Relaxed point defects in PBSi2 (I-42d)

Each is one defect in a periodic cell, named by the atoms that it adds and removes. Nearby atoms may have rearranged, and its site needn't be the most stable one. Unless it was free, the lattice is the bulk crystal's, which may come from another functional.

One interstitial H atom (B16HP16Si32, charge +1), relaxed in r2SCAN:
65
Lattice="-9.9325 0 0 0 -9.9325 0 -4.9662 -4.9662 9.8625" pbc="T T T"
B -7.432 -7.455 0.009
B -2.466 -7.459 0.019
P -4.952 -4.972 0.007
B -7.438 -2.488 0.02
B -2.47 -2.492 0.008
P -4.956 -0.005 0.009
Si -8.426 -8.709 1.226
Si -3.481 -8.697 1.235
Si -6.436 -6.207 1.24
Si -1.478 -6.195 1.228
Si -8.439 -3.738 1.235
Si -3.468 -3.733 1.239
Si -6.437 -1.245 1.247
Si -1.471 -1.241 1.225
P -9.884 -7.416 2.43
B -7.443 -9.94 2.487
B -2.464 -9.934 2.469
P -4.962 -7.458 2.468
B -7.431 -4.966 2.477
B -2.475 -4.974 2.481
P -9.94 -2.507 2.454
P -4.943 -2.485 2.47
Si -11.176 -8.83 3.601
Si -8.701 -10.982 3.665
Si -3.711 -10.934 3.709
Si -6.194 -8.942 3.71
Si -8.671 -5.959 3.709
Si -3.731 -5.969 3.7
Si -11.159 -3.984 3.706
Si -6.19 -3.964 3.699
B -9.902 -9.92 4.931
B -4.951 -9.943 4.943
P -7.451 -7.465 4.933
P -12.403 -7.439 4.93
B -9.918 -4.977 4.944
B -4.967 -4.977 4.945
P -12.405 -2.509 4.941
P -7.442 -2.487 4.934
H -11.129 -10.056 4.971
Si -5.957 -11.183 6.168
Si -8.936 -8.661 6.211
Si -3.948 -8.7 6.16
Si -10.924 -6.207 6.175
Si -5.958 -6.229 6.176
Si -8.901 -3.746 6.166
Si -3.97 -3.737 6.179
Si -10.954 -11.279 6.274
B -9.873 -12.455 7.435
B -4.96 -12.421 7.409
P -12.404 -9.939 7.421
P -7.444 -9.94 7.394
B -4.941 -7.461 7.404
B -9.937 -7.437 7.428
P -12.407 -4.97 7.401
P -7.433 -4.979 7.405
Si -11.169 -13.428 8.643
Si -6.201 -13.423 8.637
Si -13.653 -11.428 8.644
Si -6.197 -8.451 8.628
Si -13.638 -6.456 8.638
Si -8.676 -6.45 8.646
Si -8.659 -11.415 8.654
Si -11.167 -8.45 8.653
P -14.891 -9.934 9.858
P -14.884 -4.972 9.861

One interstitial H atom (B16HP16Si32, charge -1), relaxed in r2SCAN:
65
Lattice="-9.9325 0 0 0 -9.9325 0 -4.9662 -4.9662 9.8625" pbc="T T T"
Si -8.474 -8.68 1.222
Si -3.504 -8.678 1.213
Si -6.463 -6.183 1.222
Si -1.514 -6.209 1.2
Si -8.452 -3.691 1.199
Si -3.507 -3.717 1.224
Si -6.467 -1.219 1.212
Si -1.496 -1.219 1.22
P -9.977 -7.456 2.435
B -2.533 -4.983 2.442
B -7.431 -4.916 2.437
P -4.983 -2.459 2.45
P -9.923 -2.444 2.435
B -7.461 -9.915 2.456
B -2.507 -9.918 2.454
P -4.989 -7.444 2.451
H -9.948 -4.949 2.575
Si -8.839 -5.822 3.576
Si -11.067 -4.066 3.582
Si -8.713 -10.904 3.682
Si -3.739 -10.923 3.694
Si -11.193 -8.927 3.679
Si -6.234 -8.909 3.692
Si -3.761 -5.952 3.681
Si -6.21 -3.944 3.681
P -7.47 -12.397 4.915
B -9.952 -9.915 4.924
B -4.985 -9.916 4.919
P -7.501 -7.399 4.86
P -2.499 -7.432 4.915
B -4.984 -4.949 4.928
P -2.472 -2.496 4.867
B -9.951 -4.947 5.008
Si -10.965 -11.172 6.129
Si -5.982 -11.16 6.146
Si -8.937 -8.653 6.126
Si -3.988 -8.67 6.145
Si -6.007 -6.207 6.125
Si -3.969 -3.691 6.127
Si -10.95 -6.196 6.177
Si -8.954 -3.697 6.176
B -9.959 -12.384 7.392
B -4.979 -12.403 7.381
P -12.432 -9.919 7.368
P -7.468 -9.912 7.366
B -9.94 -7.445 7.392
B -4.991 -7.432 7.379
P -7.463 -4.957 7.377
P -12.443 -4.944 7.377
Si -11.202 -13.395 8.615
Si -6.228 -13.405 8.604
Si -13.674 -11.393 8.61
Si -8.709 -11.392 8.605
Si -11.194 -8.44 8.608
Si -6.23 -8.437 8.61
Si -13.676 -6.424 8.602
Si -8.703 -6.433 8.617
P -9.953 -14.879 9.844
P -4.983 -14.879 9.84
B -7.476 -12.412 9.83
P -9.952 -9.917 9.84
P -4.983 -9.916 9.843
B -12.425 -7.42 9.83
B -12.438 -12.397 9.858
B -7.464 -7.439 9.858
